Relaxed structures from a DFT study of the coincidence interface of Rh(111) with TiN(001)

They can include metastable forms and reference structures, such as a clean host or a free molecule. Learned potentials proposed many of the starting structures, and made any amorphous part.

A slab (N44Rh59Ti44), relaxed in r2SCAN with the first 22 atoms held:
147
Lattice="-2.6874 9.3093 0 -10.7495 0 0 0 0 28.1495" pbc="T T F"
N 0 0 22.149
Ti -2.077 0.423 22.149
N -4.153 0.846 22.149
Ti -6.23 1.269 22.149
N -8.306 1.693 22.149
Ti -10.383 2.116 22.149
N -1.71 2.539 22.149
Ti -3.787 2.962 22.149
N -5.863 3.385 22.149
Ti -7.94 3.808 22.149
N -10.017 4.231 22.149
Ti -1.344 4.655 22.149
N -3.42 5.078 22.149
Ti -5.497 5.501 22.149
N -7.573 5.924 22.149
Ti -9.65 6.347 22.149
N -11.727 6.77 22.149
Ti -3.054 7.194 22.149
N -5.13 7.617 22.149
Ti -7.207 8.04 22.149
N -9.284 8.463 22.149
Ti -11.36 8.886 22.149
Rh -1.115 1.283 7.349
Rh -9.14 1.287 7.414
Rh -10.495 3.619 7.401
Rh -7.802 3.616 7.445
Rh -2.459 3.614 7.373
Rh -11.851 5.944 7.384
Rh -9.138 5.944 7.431
Rh -3.798 5.938 7.403
Rh -10.48 8.267 7.427
Rh -5.139 8.27 7.433
Rh -2.454 8.266 7.36
Rh -6.464 1.292 7.464
Rh -3.801 1.299 7.461
Rh -5.144 3.626 7.475
Rh -6.481 5.954 7.48
Rh -7.814 8.281 7.477
Rh -10.526 0.509 9.489
Rh -1.12 2.817 9.494
Rh -10.499 5.176 9.537
Rh -2.457 5.15 9.521
Rh -11.86 7.499 9.509
Rh -3.787 7.492 9.546
Rh -7.806 0.529 9.601
Rh -5.125 0.516 9.643
Rh -2.442 0.515 9.57
Rh -6.47 2.844 9.633
Rh -3.785 2.848 9.605
Rh -9.149 2.853 9.574
Rh -7.818 5.169 9.62
Rh -5.127 5.175 9.622
Rh -9.16 7.506 9.611
Rh -6.469 7.498 9.635
Rh -10.515 2.054 11.59
Rh -11.845 4.365 11.589
Rh -11.875 9.044 11.615
Rh -10.547 6.732 11.699
Rh -2.407 6.677 11.665
Rh -3.738 9.031 11.736
Rh -7.819 2.08 11.824
Rh -5.123 2.078 11.792
Rh -2.414 2.068 11.773
Rh -9.191 4.415 11.787
Rh -6.493 4.401 11.79
Rh -3.777 4.422 11.797
Rh -7.849 6.72 11.793
Rh -5.099 6.765 11.78
Rh -9.165 9.049 11.836
Rh -6.445 9.071 11.778
Rh -3.203 7.438 13.938
Rh -2.124 0.547 13.951
Rh -6.334 1.247 13.974
Rh -10.353 2.131 14
Rh -3.726 2.949 13.958
Rh -7.918 3.689 13.967
Rh -12.088 4.698 13.982
Rh -5.447 5.454 13.963
Rh -9.531 6.134 13.951
Rh -7.347 8.039 13.969
Rh -11.303 8.839 13.98
Ti -10.751 0.021 15.797
Ti -4.162 0.848 15.828
Ti -8.319 1.683 15.807
Ti -1.702 2.554 15.8
Ti -5.855 3.376 15.837
Ti -10.021 4.219 15.797
Ti -3.414 5.083 15.779
Ti -7.558 5.912 15.824
Ti -11.728 6.772 15.769
Ti -5.15 7.621 15.802
Ti -9.288 8.458 15.806
N -3.052 7.199 15.948
N -2.081 0.435 15.965
N -6.232 1.265 15.981
N -10.384 2.119 16.038
N -3.784 2.967 15.968
N -7.94 3.8 15.979
N -12.095 4.665 16.016
N -5.493 5.502 15.97
N -9.655 6.343 15.964
N -7.207 8.036 15.976
N -11.364 8.883 16.008
N -4.153 0.847 17.947
N -3.422 5.081 17.942
N -7.574 5.922 17.947
N -11.729 6.772 17.941
N -5.13 7.618 17.94
N -2.692 9.308 17.949
Ti -2.077 0.425 18.011
Ti -6.233 1.263 18.02
N -8.306 1.692 17.958
Ti -10.386 2.117 18.027
N -1.714 2.54 17.953
Ti -3.782 2.969 18.012
N -5.862 3.385 17.95
Ti -7.941 3.806 18.019
N -10.015 4.234 17.955
Ti -1.345 4.661 18.012
Ti -5.49 5.506 18.008
Ti -9.654 6.345 18.007
Ti -3.055 7.196 17.996
Ti -7.21 8.036 18.013
N -9.285 8.461 17.95
Ti -11.366 8.882 18.013
N -2.077 0.423 20.132
Ti -4.154 0.846 20.09
N -6.23 1.269 20.135
Ti -8.306 1.692 20.099
N -10.384 2.116 20.142
Ti -1.712 2.539 20.098
N -3.787 2.963 20.133
Ti -5.862 3.386 20.09
N -7.94 3.809 20.135
Ti -10.018 4.235 20.099
N -1.345 4.656 20.136
Ti -3.42 5.081 20.096
N -5.496 5.501 20.131
Ti -7.573 5.924 20.091
N -9.651 6.348 20.132
Ti -11.729 6.771 20.096
N -3.054 7.193 20.128
Ti -5.13 7.617 20.091
N -7.207 8.04 20.132
Ti -9.284 8.461 20.096
N -11.361 8.885 20.136
Ti -2.689 9.306 20.096

A slab (N44Rh59Ti44), relaxed in r2SCAN with the first 22 atoms held:
147
Lattice="-2.6874 9.3093 0 -10.7495 0 0 0 0 28.1495" pbc="T T F"
N 0 0 22.149
Ti -2.077 0.423 22.149
N -4.153 0.846 22.149
Ti -6.23 1.269 22.149
N -8.306 1.693 22.149
Ti -10.383 2.116 22.149
N -1.71 2.539 22.149
Ti -3.787 2.962 22.149
N -5.863 3.385 22.149
Ti -7.94 3.808 22.149
N -10.017 4.231 22.149
Ti -1.344 4.655 22.149
N -3.42 5.078 22.149
Ti -5.497 5.501 22.149
N -7.573 5.924 22.149
Ti -9.65 6.347 22.149
N -11.727 6.77 22.149
Ti -3.054 7.194 22.149
N -5.13 7.617 22.149
Ti -7.207 8.04 22.149
N -9.284 8.463 22.149
Ti -11.36 8.886 22.149
Rh -1.133 1.288 7.349
Rh -9.157 1.291 7.415
Rh -10.512 3.624 7.402
Rh -7.821 3.621 7.446
Rh -2.477 3.618 7.371
Rh -11.869 5.949 7.385
Rh -9.156 5.949 7.432
Rh -3.817 5.942 7.401
Rh -10.499 8.272 7.428
Rh -5.157 8.275 7.431
Rh -2.471 8.271 7.361
Rh -6.482 1.297 7.465
Rh -3.819 1.303 7.459
Rh -5.163 3.631 7.475
Rh -6.5 5.959 7.48
Rh -7.833 8.286 7.478
Rh -10.544 0.514 9.489
Rh -1.139 2.822 9.493
Rh -10.517 5.181 9.54
Rh -2.475 5.154 9.52
Rh -11.877 7.504 9.51
Rh -3.806 7.496 9.544
Rh -7.824 0.533 9.602
Rh -5.143 0.52 9.643
Rh -2.46 0.519 9.568
Rh -6.488 2.848 9.634
Rh -9.167 2.857 9.576
Rh -3.803 2.852 9.603
Rh -7.836 5.174 9.621
Rh -5.145 5.179 9.621
Rh -9.178 7.51 9.611
Rh -6.487 7.503 9.634
Rh -10.534 2.059 11.591
Rh -11.864 4.37 11.588
Rh -11.894 9.049 11.617
Rh -10.565 6.738 11.704
Rh -2.426 6.682 11.66
Rh -3.756 9.034 11.733
Rh -7.836 2.084 11.826
Rh -5.139 2.083 11.792
Rh -2.431 2.072 11.771
Rh -9.208 4.42 11.789
Rh -6.51 4.406 11.791
Rh -3.795 4.426 11.796
Rh -7.867 6.725 11.792
Rh -5.118 6.77 11.779
Rh -9.184 9.054 11.836
Rh -6.462 9.076 11.777
Rh -2.129 0.552 13.95
Rh -3.203 7.438 13.938
Rh -6.339 1.248 13.974
Rh -10.353 2.13 14
Rh -3.729 2.953 13.957
Rh -7.924 3.693 13.967
Rh -12.082 4.691 13.983
Rh -5.443 5.451 13.962
Rh -9.533 6.135 13.951
Rh -7.345 8.037 13.969
Rh -11.298 8.83 13.979
Ti -10.751 0.021 15.796
Ti -4.162 0.848 15.827
Ti -8.319 1.684 15.807
Ti -1.702 2.554 15.8
Ti -5.855 3.376 15.837
Ti -10.022 4.219 15.798
Ti -3.413 5.083 15.779
Ti -7.559 5.912 15.825
Ti -11.728 6.771 15.769
Ti -5.15 7.621 15.8
Ti -9.287 8.457 15.807
N -3.052 7.199 15.948
N -2.081 0.435 15.964
N -6.232 1.265 15.981
N -10.385 2.119 16.037
N -3.784 2.967 15.968
N -7.94 3.8 15.98
N -1.346 4.665 16.018
N -5.493 5.502 15.969
N -9.655 6.342 15.964
N -7.207 8.036 15.976
N -11.364 8.883 16.005
N -4.153 0.847 17.947
N -5.862 3.385 17.95
N -3.422 5.081 17.942
N -7.574 5.922 17.947
N -11.729 6.772 17.941
N -5.13 7.618 17.94
N -9.285 8.46 17.95
N -2.692 9.308 17.949
Ti -2.077 0.424 18.01
Ti -6.234 1.263 18.019
N -8.306 1.692 17.958
Ti -10.387 2.117 18.026
N -1.714 2.54 17.953
Ti -3.782 2.969 18.012
Ti -7.941 3.805 18.019
N -10.016 4.234 17.955
Ti -1.345 4.661 18.013
Ti -5.49 5.506 18.008
Ti -9.653 6.345 18.007
Ti -3.055 7.196 17.996
Ti -7.21 8.036 18.012
Ti -11.367 8.882 18.013
N -2.077 0.423 20.132
Ti -4.154 0.846 20.09
N -6.23 1.269 20.135
Ti -8.306 1.692 20.099
N -10.384 2.116 20.142
Ti -1.712 2.539 20.098
N -3.787 2.963 20.133
Ti -5.862 3.386 20.09
N -7.94 3.809 20.135
Ti -10.018 4.235 20.099
N -1.345 4.656 20.137
Ti -3.42 5.081 20.096
N -5.496 5.501 20.131
Ti -7.573 5.924 20.091
N -9.651 6.348 20.132
Ti -11.729 6.771 20.096
N -3.054 7.193 20.128
Ti -5.13 7.617 20.091
N -7.207 8.04 20.132
Ti -9.284 8.461 20.095
N -11.361 8.885 20.135
Ti -2.689 9.306 20.096

A slab (N44Rh59Ti44), relaxed in r2SCAN with the first 22 atoms held:
147
Lattice="-2.6874 9.3093 0 -10.7495 0 0 0 0 28.1495" pbc="T T F"
N 0 0 22.149
Ti -2.077 0.423 22.149
N -4.153 0.846 22.149
Ti -6.23 1.269 22.149
N -8.306 1.693 22.149
Ti -10.383 2.116 22.149
N -1.71 2.539 22.149
Ti -3.787 2.962 22.149
N -5.863 3.385 22.149
Ti -7.94 3.808 22.149
N -10.017 4.232 22.149
Ti -1.344 4.655 22.149
N -3.42 5.078 22.149
Ti -5.497 5.501 22.149
N -7.573 5.924 22.149
Ti -9.65 6.347 22.149
N -11.727 6.77 22.149
Ti -3.054 7.194 22.149
N -5.13 7.617 22.149
Ti -7.207 8.04 22.149
N -9.284 8.463 22.149
Ti -11.36 8.886 22.149
Rh -9.073 1.262 7.411
Rh -1.047 1.258 7.351
Rh -10.429 3.595 7.398
Rh -7.733 3.591 7.442
Rh -2.39 3.589 7.378
Rh -11.786 5.919 7.38
Rh -9.068 5.919 7.429
Rh -3.729 5.913 7.409
Rh -10.412 8.243 7.425
Rh -5.071 8.248 7.439
Rh -2.386 8.242 7.357
Rh -6.394 1.267 7.461
Rh -3.732 1.274 7.466
Rh -5.075 3.601 7.478
Rh -6.41 5.93 7.481
Rh -7.744 8.256 7.475
Rh -10.459 0.482 9.488
Rh -1.052 2.792 9.497
Rh -2.387 5.128 9.526
Rh -10.433 5.151 9.53
Rh -11.794 7.474 9.506
Rh -3.718 7.469 9.55
Rh -7.737 0.504 9.597
Rh -5.057 0.491 9.642
Rh -2.374 0.491 9.578
Rh -9.082 2.828 9.568
Rh -6.403 2.819 9.631
Rh -3.716 2.824 9.61
Rh -7.75 5.145 9.618
Rh -5.059 5.149 9.626
Rh -9.09 7.482 9.608
Rh -6.401 7.473 9.637
Rh -10.446 2.029 11.588
Rh -11.773 4.339 11.593
Rh -11.804 9.02 11.608
Rh -10.479 6.706 11.682
Rh -2.336 6.654 11.679
Rh -3.672 9.011 11.743
Rh -2.35 2.049 11.78
Rh -7.756 2.057 11.818
Rh -5.06 2.051 11.793
Rh -9.129 4.392 11.777
Rh -6.431 4.374 11.789
Rh -3.708 4.402 11.8
Rh -7.781 6.695 11.797
Rh -5.03 6.739 11.778
Rh -9.095 9.026 11.835
Rh -6.382 9.043 11.782
Rh -3.194 7.43 13.939
Rh -2.103 0.528 13.952
Rh -6.314 1.239 13.973
Rh -10.352 2.135 14
Rh -3.713 2.936 13.959
Rh -7.894 3.675 13.965
Rh -12.108 4.725 13.976
Rh -5.463 5.463 13.965
Rh -9.519 6.13 13.95
Rh -7.348 8.042 13.969
Rh -11.313 8.865 13.985
Ti -10.747 0.022 15.798
Ti -4.157 0.847 15.83
Ti -8.316 1.683 15.806
Ti -1.699 2.552 15.798
Ti -5.85 3.376 15.837
Ti -10.017 4.22 15.793
Ti -3.415 5.083 15.78
Ti -7.555 5.914 15.821
Ti -11.727 6.774 15.77
Ti -5.146 7.622 15.807
Ti -9.289 8.459 15.804
N -3.05 7.2 15.949
N -2.077 0.434 15.967
N -6.23 1.265 15.981
N -10.382 2.12 16.038
N -3.781 2.967 15.968
N -7.937 3.8 15.977
N -12.092 4.665 16.007
N -5.49 5.501 15.973
N -9.653 6.344 15.963
N -7.205 8.035 15.976
N -11.361 8.883 16.015
N -4.151 0.847 17.948
N -3.419 5.081 17.942
N -7.572 5.923 17.947
N -11.727 6.771 17.941
N -5.128 7.618 17.942
Ti -2.074 0.426 18.012
Ti -6.231 1.263 18.02
N -8.304 1.692 17.958
Ti -10.384 2.118 18.026
N -1.712 2.541 17.952
Ti -3.78 2.969 18.012
N -5.86 3.384 17.95
Ti -7.939 3.806 18.018
N -10.014 4.235 17.953
Ti -12.092 4.661 18.009
Ti -5.489 5.505 18.009
Ti -9.652 6.345 18.005
Ti -3.053 7.195 17.998
Ti -7.209 8.035 18.013
N -9.283 8.461 17.95
Ti -11.364 8.882 18.015
N -2.69 9.308 17.951
N -2.076 0.423 20.132
Ti -4.153 0.846 20.09
N -6.229 1.269 20.135
Ti -8.305 1.693 20.1
N -10.383 2.116 20.142
Ti -1.711 2.54 20.098
N -3.786 2.963 20.132
Ti -5.861 3.386 20.09
N -7.939 3.809 20.135
Ti -10.017 4.235 20.098
N -1.344 4.656 20.135
Ti -3.419 5.08 20.095
N -5.496 5.501 20.131
Ti -7.572 5.924 20.092
N -9.65 6.348 20.131
Ti -11.727 6.77 20.096
N -3.053 7.193 20.129
Ti -5.13 7.616 20.091
N -7.206 8.04 20.133
Ti -9.283 8.461 20.096
N -11.36 8.885 20.137
Ti -2.688 9.306 20.097

A slab (N44Rh59Ti44), relaxed in r2SCAN with the first 22 atoms held:
147
Lattice="-2.6874 9.3093 0 -10.7495 0 0 0 0 28.1495" pbc="T T F"
N 0 0 22.149
Ti -2.077 0.423 22.149
N -4.153 0.846 22.149
Ti -6.23 1.269 22.149
N -8.306 1.693 22.149
Ti -10.383 2.116 22.149
N -1.71 2.539 22.149
Ti -3.787 2.962 22.149
N -5.863 3.385 22.149
Ti -7.94 3.808 22.149
N -10.017 4.232 22.149
Ti -1.344 4.655 22.149
N -3.42 5.078 22.149
Ti -5.497 5.501 22.149
N -7.573 5.924 22.149
Ti -9.65 6.347 22.149
N -11.727 6.77 22.149
Ti -3.054 7.194 22.149
N -5.13 7.617 22.149
Ti -7.207 8.04 22.149
N -9.284 8.463 22.149
Ti -11.36 8.886 22.149
Rh -9.327 1.4 7.423
Rh -3.988 1.409 7.448
Rh -1.302 1.398 7.352
Rh -10.678 3.73 7.408
Rh -2.649 3.726 7.357
Rh -12.034 6.061 7.394
Rh -9.333 6.058 7.438
Rh -3.992 6.053 7.387
Rh -10.669 8.384 7.428
Rh -5.33 8.381 7.418
Rh -2.642 8.384 7.373
Rh -6.656 1.411 7.472
Rh -7.995 3.732 7.456
Rh -5.334 3.741 7.471
Rh -6.675 6.068 7.48
Rh -8.009 8.396 7.482
Rh -10.714 0.63 9.5
Rh -1.312 2.943 9.488
Rh -2.652 5.259 9.503
Rh -12.04 7.617 9.521
Rh -3.985 7.599 9.534
Rh -8.002 0.642 9.606
Rh -5.315 0.63 9.642
Rh -2.632 0.628 9.556
Rh -9.339 2.97 9.59
Rh -6.659 2.958 9.64
Rh -3.976 2.959 9.589
Rh -10.685 5.294 9.559
Rh -8.006 5.285 9.627
Rh -5.318 5.291 9.616
Rh -9.352 7.614 9.616
Rh -6.66 7.614 9.631
Rh -10.714 2.176 11.599
Rh -1.295 4.49 11.586
Rh -2.614 6.799 11.612
Rh -3.932 9.128 11.706
Rh -12.077 9.169 11.653
Rh -8.008 2.189 11.835
Rh -5.302 2.197 11.788
Rh -2.592 2.174 11.754
Rh -9.366 4.529 11.809
Rh -6.67 4.517 11.793
Rh -3.959 4.524 11.788
Rh -8.039 6.839 11.789
Rh -10.737 6.859 11.757
Rh -5.302 6.876 11.798
Rh -9.376 9.164 11.811
Rh -6.631 9.2 11.776
Rh -2.189 0.619 13.944
Rh -6.366 1.261 13.972
Rh -10.347 2.114 13.992
Rh -3.779 3.018 13.954
Rh -7.987 3.745 13.972
Rh -12.063 4.674 13.997
Rh -5.423 5.45 13.961
Rh -9.571 6.178 13.961
Rh -3.142 7.352 13.958
Rh -7.241 8.013 13.97
Rh -11.233 8.688 13.956
Ti -10.751 0.01 15.778
Ti -4.167 0.85 15.817
Ti -8.315 1.686 15.803
Ti -1.706 2.557 15.8
Ti -5.863 3.379 15.834
Ti -10.025 4.217 15.804
Ti -3.41 5.084 15.79
Ti -7.559 5.91 15.836
Ti -11.726 6.759 15.783
Ti -5.139 7.618 15.786
Ti -9.269 8.451 15.816
N -2.077 0.431 15.955
N -6.23 1.262 15.978
N -10.384 2.112 16.026
N -3.786 2.968 15.968
N -7.94 3.8 15.982
N -1.344 4.658 16.033
N -5.492 5.503 15.968
N -9.649 6.336 15.973
N -3.054 7.2 15.979
N -7.203 8.036 15.979
N -11.364 8.881 15.97
N -4.152 0.846 17.945
N -5.862 3.384 17.949
N -3.422 5.079 17.948
N -11.726 6.772 17.947
N -5.129 7.617 17.941
N -9.283 8.459 17.948
N -2.689 9.306 17.942
Ti -2.076 0.423 18.002
Ti -6.233 1.261 18.016
N -8.306 1.688 17.952
Ti -10.387 2.111 18.02
N -1.714 2.537 17.953
Ti -3.784 2.965 18.014
Ti -7.941 3.8 18.021
N -10.014 4.231 17.958
Ti -1.345 4.657 18.022
Ti -5.49 5.506 18.011
N -7.571 5.921 17.95
Ti -9.651 6.344 18.014
Ti -3.053 7.196 18.002
Ti -7.203 8.04 18.012
Ti -11.364 8.882 18.005
N -2.076 0.422 20.13
Ti -4.153 0.845 20.091
N -6.229 1.268 20.134
Ti -8.306 1.69 20.097
N -10.383 2.114 20.139
Ti -1.711 2.536 20.097
N -3.787 2.961 20.133
Ti -5.863 3.385 20.09
N -7.94 3.807 20.136
Ti -10.016 4.232 20.1
N -1.344 4.655 20.14
Ti -3.42 5.079 20.097
N -5.496 5.501 20.132
Ti -7.571 5.924 20.09
N -9.65 6.347 20.134
Ti -11.728 6.772 20.097
N -3.054 7.193 20.131
Ti -5.129 7.617 20.094
N -7.206 8.039 20.132
Ti -9.283 8.462 20.093
N -11.361 8.885 20.132
Ti -2.688 9.307 20.095

A slab (N44Rh61Ti44), relaxed in r2SCAN with the first 22 atoms held:
149
Lattice="-2.6874 9.3093 0 -10.7495 0 0 0 0 28.1495" pbc="T T F"
N 0 0 22.149
Ti -2.077 0.423 22.149
N -4.153 0.846 22.149
Ti -6.23 1.269 22.149
N -8.306 1.693 22.149
Ti -10.383 2.116 22.149
N -1.71 2.539 22.149
Ti -3.787 2.962 22.149
N -5.863 3.385 22.149
Ti -7.94 3.808 22.149
N -10.017 4.231 22.149
Ti -1.344 4.655 22.149
N -3.42 5.078 22.149
Ti -5.497 5.501 22.149
N -7.573 5.924 22.149
Ti -9.65 6.347 22.149
N -11.727 6.77 22.149
Ti -3.054 7.194 22.149
N -5.13 7.617 22.149
Ti -7.207 8.04 22.149
N -9.284 8.463 22.149
Ti -11.36 8.886 22.149
Rh -7.53 0.102 7.238
Rh -10.234 0.111 7.312
Rh -4.806 0.127 7.319
Rh -8.871 2.434 7.251
Rh -6.166 2.457 7.297
Rh -0.824 2.451 7.336
Rh -10.216 4.753 7.284
Rh -7.507 4.77 7.282
Rh -11.568 7.07 7.279
Rh -8.857 7.086 7.254
Rh -2.139 0.107 7.359
Rh -3.479 2.451 7.351
Rh -4.817 4.775 7.359
Rh -2.157 4.774 7.358
Rh -6.148 7.091 7.355
Rh -3.486 7.083 7.367
Rh -10.222 1.65 9.425
Rh -7.538 1.65 9.358
Rh -8.865 3.986 9.4
Rh -10.216 6.313 9.418
Rh -7.533 6.302 9.425
Rh -11.561 8.61 9.409
Rh -8.885 8.629 9.368
Rh -4.811 1.694 9.467
Rh -2.156 1.674 9.52
Rh -11.566 4.002 9.479
Rh -6.168 4.006 9.486
Rh -2.151 6.308 9.529
Rh -3.491 8.624 9.519
Rh -6.156 8.662 9.502
Rh -3.487 4.007 9.564
Rh -4.83 6.314 9.569
Rh -6.193 0.928 11.443
Rh -8.874 0.839 11.517
Rh -7.523 7.867 11.485
Rh -10.214 3.217 11.565
Rh -7.534 3.165 11.551
Rh -8.874 5.5 11.596
Rh -10.215 7.846 11.602
Rh -3.518 0.913 11.74
Rh -0.819 0.865 11.654
Rh -2.107 3.206 11.747
Rh -4.863 3.252 11.721
Rh -11.51 5.554 11.655
Rh -6.254 5.559 11.678
Rh -12.879 7.888 11.673
Rh -3.466 5.546 11.792
Rh -4.835 7.869 11.772
Rh -8.728 8.832 13.508
Rh -8.835 2.245 13.599
Rh -11.288 2.262 13.813
Rh -2.169 0.16 13.928
Rh -6.196 2.026 13.87
Rh -3.541 2.709 13.948
Rh -7.715 4.534 13.865
Rh -5.08 5.132 13.947
Rh -9.876 6.376 13.904
Rh -6.716 7.329 13.894
Rh -11.403 8.713 13.883
Rh -1.578 4.746 13.955
Rh -3.147 7.134 13.952
Ti -4.189 0.797 15.748
Ti -10.017 4.212 15.733
Ti -10.751 0.037 15.779
Ti -8.266 1.668 15.839
Ti -11.753 6.762 15.828
Ti -5.086 7.589 15.849
Ti -9.325 8.432 15.846
N -6.232 1.293 15.896
N -10.422 2.101 15.87
Ti -1.758 2.559 15.932
Ti -5.825 3.446 15.882
N -7.932 3.853 15.911
Ti -3.38 5.082 15.885
Ti -7.59 5.963 15.905
N -9.659 6.336 15.946
N -7.193 8.007 15.897
N -11.377 8.895 15.929
N -2.094 0.394 15.957
N -3.789 2.944 15.982
N -12.086 4.645 15.982
N -5.456 5.485 15.975
N -3.044 7.189 15.981
N -10.75 0.01 17.929
N -4.163 0.832 17.924
N -10.015 4.223 17.916
Ti -2.086 0.401 18.01
Ti -6.229 1.277 18.005
N -8.31 1.7 17.952
Ti -10.382 2.117 17.996
N -1.711 2.531 17.984
Ti -3.794 2.929 18.042
N -5.866 3.388 17.968
Ti -7.953 3.818 18.001
Ti -12.077 4.661 18.04
N -3.411 5.075 17.981
Ti -5.482 5.499 18.045
N -7.575 5.927 17.974
Ti -9.664 6.335 18.02
N -11.726 6.774 17.95
Ti -3.044 7.211 18.034
N -5.128 7.611 17.963
Ti -7.205 8.044 18.022
N -9.284 8.465 17.957
Ti -11.368 8.891 18.014
Ti -10.747 0.007 20.091
N -2.077 0.422 20.135
Ti -4.158 0.839 20.093
N -6.231 1.268 20.131
Ti -8.308 1.694 20.084
N -10.381 2.116 20.129
Ti -1.709 2.536 20.09
N -3.788 2.959 20.144
Ti -5.867 3.383 20.093
N -7.941 3.808 20.132
Ti -10.015 4.226 20.093
N -12.09 4.654 20.141
Ti -3.416 5.077 20.097
N -5.496 5.5 20.144
Ti -7.576 5.927 20.09
N -9.651 6.347 20.136
Ti -11.724 6.774 20.093
N -3.051 7.197 20.14
Ti -5.129 7.616 20.095
N -7.209 8.04 20.135
Ti -9.285 8.469 20.085
N -11.361 8.889 20.131

A slab (N44Rh62Ti44), relaxed in r2SCAN with the first 22 atoms held:
150
Lattice="-2.6874 9.3093 0 -10.7495 0 0 0 0 28.1495" pbc="T T F"
N 0 0 22.149
Ti -2.077 0.423 22.149
N -4.153 0.846 22.149
Ti -6.23 1.269 22.149
N -8.306 1.693 22.149
Ti -10.383 2.116 22.149
N -1.71 2.539 22.149
Ti -3.787 2.962 22.149
N -5.863 3.385 22.149
Ti -7.94 3.808 22.149
N -10.017 4.231 22.149
Ti -1.344 4.655 22.149
N -3.42 5.078 22.149
Ti -5.497 5.501 22.149
N -7.573 5.924 22.149
Ti -9.65 6.347 22.149
N -11.727 6.77 22.149
Ti -3.054 7.194 22.149
N -5.13 7.617 22.149
Ti -7.207 8.04 22.149
N -9.284 8.463 22.149
Ti -11.36 8.886 22.149
Rh -9.57 0.98 7.234
Rh -6.908 0.962 7.22
Rh -4.212 0.952 7.195
Rh -1.507 0.973 7.205
Rh -8.236 3.292 7.245
Rh -5.566 3.284 7.188
Rh -2.857 3.298 7.201
Rh -6.917 5.63 7.204
Rh -4.206 5.617 7.185
Rh -5.551 7.946 7.193
Rh -2.855 7.948 7.211
Rh -8.271 7.954 7.232
Rh -10.919 3.303 7.26
Rh -12.275 5.628 7.251
Rh -9.598 5.626 7.272
Rh -10.945 7.952 7.255
Rh -2.857 0.202 9.331
Rh -4.202 2.514 9.333
Rh -5.548 4.819 9.306
Rh -6.912 7.183 9.318
Rh -4.182 7.167 9.323
Rh -8.234 0.195 9.425
Rh -5.566 0.21 9.364
Rh -0.164 0.188 9.357
Rh -9.574 2.522 9.414
Rh -6.888 2.506 9.378
Rh -1.533 2.514 9.363
Rh -2.862 4.836 9.375
Rh -10.929 4.861 9.426
Rh -8.248 4.854 9.383
Rh -12.272 7.172 9.444
Rh -9.607 7.197 9.438
Rh -5.566 6.39 11.384
Rh -10.942 1.739 11.498
Rh -5.51 1.777 11.547
Rh -6.882 4.045 11.505
Rh -4.222 4.047 11.515
Rh -1.513 4.045 11.533
Rh -8.244 6.414 11.534
Rh -4.193 8.715 11.488
Rh -6.898 8.762 11.46
Rh -2.875 1.741 11.555
Rh -8.188 1.762 11.62
Rh -9.555 4.099 11.582
Rh -2.88 6.34 11.58
Rh -10.945 6.428 11.642
Rh -12.282 8.737 11.573
Rh -9.535 8.754 11.629
Rh -5.547 7.921 13.513
Rh -6.904 5.605 13.571
Rh -9.766 0.962 13.677
Rh -11.01 3.211 13.667
Rh -4.402 5.528 13.678
Rh -1.719 0.923 13.848
Rh -8.247 3.347 13.847
Rh -8.07 8.011 13.789
Rh -6.45 1.181 13.901
Rh -3.652 2.91 13.862
Rh -1.74 5.283 13.89
Rh -9.669 5.787 13.89
Rh -2.862 7.774 13.882
Rh -10.875 8.266 13.89
Ti -4.133 0.824 15.7
Ti -5.877 3.401 15.704
Ti -8.322 1.656 15.831
Ti -1.692 2.58 15.835
Ti -5.087 7.574 15.824
Ti -10.75 0.064 15.911
N -2.068 0.448 15.901
N -6.22 1.265 15.933
N -3.795 2.957 15.916
N -7.939 3.765 15.912
Ti -10.011 4.167 15.871
N -1.361 4.683 15.938
Ti -3.402 5.044 15.886
N -5.482 5.484 15.887
Ti -7.614 5.941 15.853
Ti -11.709 6.769 15.854
N -3.039 7.238 15.946
N -7.234 8.035 15.881
Ti -9.297 8.496 15.91
N -11.339 8.848 15.944
N -10.381 2.114 16.012
N -9.656 6.297 15.956
N -4.149 0.841 17.9
N -5.864 3.385 17.902
N -5.135 7.617 17.95
N -10.749 0.006 17.982
Ti -2.094 0.442 18.004
Ti -6.211 1.292 17.998
N -8.299 1.684 17.96
Ti -10.384 2.117 18.049
N -1.717 2.543 17.957
Ti -3.802 2.937 17.995
Ti -7.928 3.781 18.01
N -10.015 4.221 17.973
Ti -1.354 4.668 18.038
N -3.425 5.077 17.969
Ti -5.501 5.481 17.999
N -7.568 5.915 17.957
Ti -9.648 6.315 18.031
N -11.725 6.768 17.967
Ti -3.054 7.216 18.023
Ti -7.199 8.049 18
N -9.275 8.459 17.977
Ti -11.346 8.87 18.044
Ti -0.004 0 20.092
N -2.08 0.423 20.132
Ti -4.154 0.844 20.087
N -6.225 1.271 20.128
Ti -8.298 1.689 20.094
Ti -1.718 2.541 20.093
N -3.79 2.96 20.126
Ti -5.86 3.386 20.089
N -7.935 3.807 20.133
Ti -10.013 4.227 20.095
N -1.344 4.653 20.142
Ti -3.426 5.076 20.087
N -5.498 5.499 20.133
Ti -7.568 5.924 20.084
N -9.647 6.346 20.141
Ti -11.726 6.768 20.096
N -3.056 7.191 20.139
Ti -5.136 7.613 20.083
N -7.204 8.04 20.131
Ti -9.277 8.463 20.09
N -11.359 8.886 20.145
N -10.383 2.115 20.156
